Relaxed crystal structures

Cs3KO (P63/mmc), relaxed in r2SCAN:
{"group": "P6_3/mmc", "cell": {"a": 9.532, "c": 14.169}, "sites": [["K", "2a", 0, 0, 0], ["K", "2c", "1/3", "2/3", 0.25], ["O", "4f", "1/3", "2/3", 0.6151], ["Cs", "6g", 0.5, 0, 0], ["Cs", "6h", 0.7944, 0.5888, 0.25]]}

Na2Ba2O (P63/mmc), relaxed in r2SCAN:
{"group": "P6_3/mmc", "cell": {"a": 8.503, "c": 13.278}, "sites": [["Na", "2a", 0, 0, 0], ["Ba", "2c", "1/3", "2/3", 0.25], ["O", "4f", "1/3", "2/3", 0.0574], ["Ba", "6g", 0.5, 0, 0], ["Na", "6h", 0.8573, 0.7146, 0.25]]}

Cs2K2O (Cmcm), relaxed in r2SCAN:
{"group": "Cmcm", "cell": {"a": 9.729, "b": 15.601, "c": 13.13}, "sites": [["Cs", "4a", 0, 0, 0], ["Cs", "4c", 0, 0.2119, 0.25], ["Cs", "8d", 0.25, 0.25, 0], ["K", "4b", 0, 0.5, 0], ["K", "4c", 0, 0.6743, 0.25], ["K", "8g", 0.167, 0.4048, 0.25], ["O", "8f", 0, 0.3438, 0.1058]]}

K2Na2O (P63/mmc), no spin, relaxed in r2SCAN:
{"group": "P6_3/mmc", "cell": {"a": 8.03, "c": 13.884}, "sites": [["Na", "2a", 0, 0, 0], ["K", "2c", "1/3", "2/3", 0.25], ["O", "4f", "1/3", "2/3", 0.0701], ["K", "6g", 0.5, 0, 0], ["Na", "6h", 0.8382, 0.6764, 0.25]]}

BaMoO3 (P63/mmc), relaxed in r2SCAN:
{"group": "P6_3/mmc", "cell": {"a": 5.862, "c": 9.342}, "sites": [["Ba", "2a", 0, 0, 0], ["Ba", "2c", "1/3", "2/3", 0.25], ["Mo", "4f", "1/3", "2/3", 0.6185], ["O", "6g", 0.5, 0, 0], ["O", "6h", 0.8268, 0.6536, 0.25]]}

Rb2Ba2O (P63/mmc), relaxed in r2SCAN:
{"group": "P6_3/mmc", "cell": {"a": 8.989, "c": 14.248}, "sites": [["Rb", "2a", 0, 0, 0], ["Ba", "2c", "1/3", "2/3", 0.25], ["O", "4f", "1/3", "2/3", 0.0563], ["Ba", "6g", 0.5, 0, 0], ["Rb", "6h", 0.8363, 0.6726, 0.25]]}

BaSrV2O6 (P63/mmc), relaxed in r2SCAN:
{"group": "P6_3/mmc", "cell": {"a": 5.579, "c": 9.26}, "sites": [["Sr", "2a", 0, 0, 0], ["Ba", "2c", "1/3", "2/3", 0.25], ["V", "4f", "1/3", "2/3", 0.6117], ["O", "6g", 0.5, 0, 0], ["O", "6h", 0.8182, 0.6364, 0.25]]}

BaSrV2O6 (Cmc21), relaxed in r2SCAN+U:
{"group": "Cmc2_1", "cell": {"a": 5.605, "b": 9.673, "c": 9.38}, "sites": [["Ba", "4a", 0, 0.1699, 0], ["Sr", "4a", 0, 0.4975, 0.2758], ["V", "4a", 0, 0.1629, 0.3581], ["V", "4a", 0, 0.1672, 0.6349], ["O", "4a", 0, 0.0027, 0.2497], ["O", "4a", 0, 0.3144, 0.4852], ["O", "8b", 0.2241, 0.0887, 0.4971], ["O", "8b", 0.2445, 0.2501, 0.7434]]}
